Relaxed point defects in Ba4Zr3TiO12 (I4mm)

Each is one defect in a periodic cell, named by the atoms that it adds and removes. Nearby atoms may have rearranged, and its site needn't be the most stable one. Unless it was free, the lattice is the bulk crystal's, which may come from another functional.

One Ba vacancy (Ba15O48Ti4Zr12), relaxed in r2SCAN:
79
Lattice="-8.302 8.302 0 8.302 8.302 0 0 -8.302 -8.323" pbc="T T T"
O -0.047 -4.041 -8.316
O -4.034 -0.046 -8.281
O 4.18 0.039 -8.287
O 0.079 4.159 -8.303
O 4.138 4.104 -8.231
O 3.062 -4.338 -7.516
O -2.165 4.148 -6.407
Zr -0.101 -4.175 -6.284
O -6.085 4.147 -6.317
Ti 4.136 4.227 -6.32
O 6.173 4.15 -6.254
O 4.148 6.088 -6.276
Zr 0.061 8.358 -6.335
O 0.035 -2.09 -6.171
O -2.065 -0.064 -6.168
Zr 0.005 -0.008 -6.241
O 2.093 -0.023 -6.203
Zr 4.183 0.041 -6.21
Zr -4.161 0.131 -6.237
O -0.001 2.08 -6.211
O 4.165 2.117 -6.187
O 2.151 4.135 -6.181
Zr 0.051 4.168 -6.229
O -4.079 6.13 -6.211
O 0.003 6.236 -6.202
O -2.041 8.293 -6.189
O 2.094 8.225 -6.134
O -0.072 10.381 -6.14
O -4.008 2.115 -5.985
Ti -3.988 4.212 -6.03
Ba -2.029 -2.008 -4.167
Ba 2.062 2.048 -4.168
O -8.215 4.147 -4.173
O -0.093 4.147 -4.156
O -4.129 4.216 -4.161
O 4.241 4.197 -4.219
Ba 2.039 6.283 -4.172
Ba -2.047 10.329 -4.163
Ba 2.065 -2.025 -4.118
O 0.021 0.014 -4.061
Ba -2.018 2.031 -4.094
Ba -2.009 6.311 -4.087
O 4.16 8.137 -4.122
O -4.141 8.3 -4.109
Ba 2.062 10.364 -4.136
O 0.024 8.318 -4.05
Zr 4.128 4.142 -2.287
O 2.087 4.227 -2.235
O 0.002 -2.031 -2.086
O 2.005 -0.059 -2.109
O -2.015 -0.011 -2.075
Ti 0.055 0.06 -2.069
O -0.039 1.992 -2.106
O -4.142 2.065 -2.097
O 0.007 6.309 -2.076
O -1.99 8.31 -2.073
Ti -0.007 8.297 -2.132
Zr 4.164 8.278 -2.061
O 0.003 10.321 -2.056
O -4.058 10.415 -2.064
O 2.092 12.449 -2.056
Zr 0.005 12.476 -2.071
O -2.065 4.143 -2.034
Zr 0.052 4.107 -2.034
Zr -4.13 4.168 -2.037
O -4.14 6.241 -2.014
O 2.027 8.305 -2.048
Zr -4.205 8.364 -2.008
O -2.101 12.46 -1.905
O 4.163 6.166 -1.837
O 8.251 8.236 -0.062
Ba -2.062 2.054 -0.015
Ba -6.222 6.285 -0.007
Ba -2.059 6.281 -0.019
Ba 2.025 6.291 -0.006
Ba 6.3 6.3 -0.018
O -0.011 8.314 -0.007
Ba -1.999 10.318 -0.033
Ba 2.072 10.355 -0.011
